Relaxed surfaces of Cs2Cu2TiGeO6 (P21/m)

Miller indices refer to the conventional cell with roughly a = 5.9 Å, b = 5.4 Å, c = 13.5 Å, beta = 96.0°. A slab's termination, or an adsorbate's site, needn't be the most stable one. Unless it was free, the lattice is the bulk crystal's, which may come from another functional.

A (001) slab (4 Cs, 4 Cu, 2 Ge, 12 O and 2 Ti atoms), relaxed in r2SCAN:
24
Lattice="5.5376 0 0 0 5.9062 0 0 0 29.6926" pbc="T T F"
Cs 1.384 3.839 8.662
O 4.153 2.945 9.152
Ti 4.153 2.618 10.83
O 0.054 1.354 11.271
O 2.714 1.354 11.271
Cu 0.034 5.481 11.478
Cu 2.735 5.481 11.478
O 0.048 3.693 11.646
O 2.721 3.693 11.646
Ge 1.384 2.417 12.086
O 1.384 2.179 13.772
Cs 4.153 2.276 14.834
Cs 1.384 5.183 14.858
O 4.153 5.28 15.92
Ge 4.153 5.042 17.606
O 2.817 3.766 18.047
O 5.49 3.766 18.047
Cu 2.802 1.978 18.215
Cu 5.504 1.978 18.215
O 2.823 0.199 18.422
O 5.483 0.199 18.422
Ti 1.384 4.841 18.863
O 1.384 4.514 20.54
Cs 4.153 3.621 21.031

A (001) slab (4 Cs, 4 Cu, 2 Ge, 12 O and 2 Ti atoms), relaxed in r2SCAN:
24
Lattice="5.5376 0 0 0 5.9062 0 0 0 29.7291" pbc="T T F"
Cs 1.384 0.036 8.663
O 4.153 5.264 9.261
Ge 4.153 4.843 10.91
O 2.813 3.558 11.26
O 5.493 3.558 11.26
Cu 2.836 1.778 11.532
Cu 5.471 1.778 11.532
O 2.806 5.892 11.782
O 5.501 5.892 11.782
Ti 1.384 4.559 12.133
O 1.384 4.261 13.821
Cs 4.153 4.503 14.844
Cs 1.384 1.403 14.886
O 4.153 1.645 15.908
Ti 4.153 1.347 17.596
O 0.037 0.014 17.947
O 2.732 0.014 17.947
Cu 0.067 4.128 18.197
Cu 2.702 4.128 18.197
O 0.045 2.348 18.469
O 2.724 2.348 18.469
Ge 1.384 1.063 18.819
O 1.384 0.642 20.468
Cs 4.153 5.87 21.066

A (001) slab (8 Cs, 8 Cu, 4 Ge, 24 O and 4 Ti atoms), relaxed in r2SCAN with the first 26 atoms held:
48
Lattice="5.5376 0 0 0 5.9062 0 0 0 43.051" pbc="T T F"
Cs 4.153 2.284 14.842
Cs 1.384 5.175 14.851
O 4.153 5.327 15.964
Ge 4.153 4.92 17.619
O 2.815 3.597 17.888
O 5.491 3.597 17.888
Cu 2.819 1.815 18.211
Cu 5.487 1.815 18.211
O 2.814 0.026 18.517
O 5.492 0.026 18.517
Ti 1.384 4.586 18.783
O 1.384 4.231 20.458
Cs 1.384 1.393 21.548
Cs 4.153 4.513 21.503
O 4.153 1.675 22.593
Ti 4.153 1.32 24.268
O 0.045 5.88 24.534
O 2.724 5.88 24.534
Cu 0.05 4.091 24.84
Cu 2.719 4.091 24.84
O 0.046 2.309 25.163
O 2.722 2.309 25.163
Ge 1.384 0.986 25.432
O 1.384 0.58 27.087
Cs 4.153 0.731 28.2
Cs 1.384 3.623 28.209
Cs 1.384 3.839 8.662
O 4.153 2.945 9.152
Ti 4.153 2.618 10.83
O 0.054 1.354 11.271
O 2.714 1.354 11.271
Cu 0.034 5.481 11.478
Cu 2.735 5.481 11.478
O 0.048 3.693 11.646
O 2.721 3.693 11.646
Ge 1.384 2.417 12.086
O 1.384 2.179 13.772
O 4.153 3.727 29.279
Ge 4.153 3.489 30.965
O 2.817 2.213 31.405
O 5.49 2.213 31.405
Cu 2.802 0.425 31.573
Cu 5.504 0.425 31.573
O 2.823 4.552 31.78
O 5.483 4.552 31.78
Ti 1.384 3.288 32.221
O 1.384 2.961 33.899
Cs 4.153 2.068 34.389
